Relaxed surfaces of Ca3P2O8 (R-3m)

Miller indices refer to the conventional cell with roughly a = 5.2 Å, c = 18.7 Å. A slab's termination, or an adsorbate's site, needn't be the most stable one. Unless it was free, the lattice is the bulk crystal's, which may come from another functional.

A (0001) slab (6 Ca, 16 O and 4 P atoms), relaxed in r2SCAN:
26
Lattice="5.2447 0 0 -2.6224 4.5421 0 0 0 26.0829" pbc="T T F"
Ca 0.023 0.009 7.673
O 3.971 1.985 7.824
O 1.524 2.485 8.007
O 2.337 0.103 8.152
P 2.654 1.565 8.516
O 0.04 0.304 9.787
Ca -0.079 2.895 9.843
O 2.815 1.763 10.033
P 0.006 0.09 11.299
O 1.434 3.752 11.697
O -1.273 4.019 11.746
O -0.138 1.504 11.919
Ca 2.614 1.523 12.298
Ca -0.019 3.031 13.767
O 2.734 3.051 14.146
O 3.868 0.535 14.319
O 1.161 0.803 14.369
P 2.589 4.464 14.767
O -0.219 2.791 16.033
Ca 2.675 1.66 16.223
O 2.555 4.251 16.278
P -0.059 2.99 17.549
O 0.259 4.451 17.914
O 1.071 2.07 18.058
O -1.375 2.57 18.242
Ca 5.195 0.003 18.393

A (11-26) slab (18 Ca, 48 O and 12 P atoms), relaxed in r2SCAN with the first 38 atoms held:
78
Lattice="8.6761 0 0 -3.1705 8.5129 0 0 0 29.3617" pbc="T T F"
O 5.861 2.183 11.796
O -1.578 5.036 11.833
O -0.054 0.756 11.91
Ca 1.877 2.315 12.115
O 0.719 6.668 12.481
P 4.571 8.165 12.538
P 1.599 5.442 12.816
O 5.451 6.939 12.873
Ca 7.464 2.78 13.24
O 0.719 4.338 13.444
O 2.243 0.059 13.521
O 3.48 2.912 13.559
Ca 4.67 0.124 13.679
O 7.098 0.189 13.836
O 2.69 5.849 13.799
O 5.451 4.423 13.914
Ca -1.294 5.981 14.118
O 0.719 1.821 14.485
P 4.571 3.318 14.542
P 1.599 0.595 14.82
O 5.451 2.092 14.877
Ca 4.293 6.446 15.243
O -2.452 8.004 15.448
O -0.928 3.725 15.525
O 0.309 6.578 15.562
Ca 1.5 3.79 15.683
O 2.69 1.002 15.803
O 3.927 3.855 15.84
O 2.281 8.089 15.917
Ca 7.382 1.134 16.122
O 6.224 5.487 16.489
P 1.401 6.984 16.546
P -1.572 4.261 16.824
O 2.281 5.759 16.881
Ca 4.293 1.599 17.247
O 6.224 3.157 17.452
O 4.578 7.391 17.529
O 0.309 1.731 17.566
O 5.352 6.006 7.597
O 3.699 7.788 8.539
Ca 4.974 3.935 8.551
P 4.89 6.838 8.777
O 5.317 1.407 9.44
O 6.88 3.919 9.52
O -2.706 7.682 9.504
O 4.302 5.746 9.772
Ca 7.524 1.153 9.887
O -0.029 5.679 9.985
Ca 2.14 6.735 10.062
O 3.856 3.078 10.521
P -0.809 4.479 10.549
P 4.717 1.826 10.786
O 0.014 3.237 10.976
Ca -1.2 7.41 11.229
O 3.763 0.733 11.346
O 2.271 4.924 11.547
O 3.458 7.849 11.543
Ca 4.585 4.87 11.854
Ca -1.586 7.556 17.508
O -0.459 4.578 17.819
O 0.728 7.502 17.814
O 2.406 3.181 18.016
Ca 4.199 5.016 18.133
O 6.156 0.677 18.385
P 1.453 2.088 18.576
O 2.314 0.836 18.841
P 3.809 7.948 18.812
Ca 0.859 5.691 19.3
O 3.028 6.747 19.377
Ca 7.322 2.76 19.475
O -1.303 6.681 19.589
O 4.796 8.507 19.842
O 0.853 2.507 19.922
O 5.705 4.744 19.858
P -1.89 5.589 20.585
O -0.7 4.639 20.823
Ca -1.974 8.491 20.811
O -2.353 6.42 21.764

A (11-20) slab (12 Ca, 32 O and 8 P atoms), relaxed in r2SCAN:
52
Lattice="6.9113 0 0 2.9313 8.1659 0 0 0 25.4085" pbc="T T F"
O 5.095 0.016 7.526
O 4.747 8.149 7.526
O 6.187 2.085 8.537
O 3.656 6.081 8.537
P 5.062 1.028 8.635
P 4.781 7.138 8.635
Ca 1.497 1.854 8.748
Ca 8.346 6.312 8.748
O 3.782 1.893 8.822
O 6.061 6.273 8.822
Ca 4.921 4.083 9.159
O 5.167 0.194 9.982
O 4.675 7.971 9.982
O 2.868 3.882 10.211
O 6.975 4.284 10.211
Ca 3.459 1.657 11.335
O 0.952 2.165 11.324
O 8.891 6 11.324
Ca 6.384 6.509 11.335
O 5.415 2.761 11.443
P 6.845 3.327 11.401
P 2.998 4.839 11.401
O 4.427 5.405 11.443
Ca 0 0 11.642
O 2.123 0.05 12.699
O 2.799 4.033 12.71
O 7.044 4.132 12.71
O 7.72 8.116 12.699
Ca 4.921 4.083 13.766
P 4.988 0.756 14.008
O 6.417 1.322 13.965
O 3.425 6.844 13.965
P 4.855 7.41 14.008
O 3.969 1.918 14.084
Ca 1.463 2.426 14.074
Ca 8.38 5.74 14.074
O 5.873 6.248 14.084
O 2.054 0.201 15.198
O 7.789 7.965 15.198
O 6.665 3.889 15.426
O 3.177 4.277 15.426
Ca 0 0 16.249
O 1.14 2.19 16.586
O 8.703 5.976 16.586
Ca 3.424 2.229 16.66
Ca 6.418 5.937 16.66
P 6.771 3.055 16.774
P 3.072 5.111 16.774
O 5.646 1.998 16.872
O 4.197 6.168 16.872
O 3.105 4.099 17.883
O 6.737 4.066 17.883

A (01-15) slab (12 Ca, 32 O and 8 P atoms), relaxed in r2SCAN:
52
Lattice="5.2447 0 0 2.6224 9.7931 0 0 0 25.874" pbc="T T F"
O 5.245 3.92 7.405
O 1.303 0.951 7.788
O 3.941 0.951 7.788
O 5.245 6.421 8.115
P 5.245 0.664 8.519
Ca 2.622 2.761 8.46
P 5.245 4.91 8.532
Ca 5.245 8.896 8.569
O 2.622 8.894 8.787
Ca 2.622 6.591 8.864
O 1.278 4.659 9.418
O 3.967 4.659 9.418
O 5.245 1.384 9.886
O 2.622 0.181 10.498
O 3.973 7.263 10.623
O 6.516 7.263 10.623
O 2.622 2.678 10.93
Ca 5.245 3.075 11.392
P 5.245 7.02 11.463
Ca 2.622 9.117 11.451
P 2.622 1.262 11.57
Ca 2.622 5.128 11.61
O 5.245 5.545 11.947
O 1.372 1.089 12.465
O 3.872 1.089 12.465
O 5.245 7.97 12.651
O 2.622 6.625 13.223
O 1.372 3.713 13.409
O 3.872 3.713 13.409
O 2.622 9.05 13.927
P 2.622 3.54 14.304
Ca 5.245 9.467 14.264
Ca 5.245 5.478 14.423
P 2.622 7.575 14.411
Ca 5.245 1.726 14.482
O 2.622 2.124 14.944
O 3.894 7.331 15.251
O 6.595 7.331 15.251
O 2.622 4.62 15.376
O 5.245 3.418 15.988
O 1.278 0.143 16.456
O 3.967 0.143 16.456
Ca 5.245 8.003 17.01
O 5.245 5.7 17.087
Ca 2.622 5.699 17.305
P 2.622 9.684 17.342
Ca 2.622 2.041 17.414
P 5.245 4.138 17.355
O 2.622 8.174 17.759
O 1.303 3.851 18.086
O 3.941 3.851 18.086
O 5.245 0.882 18.469
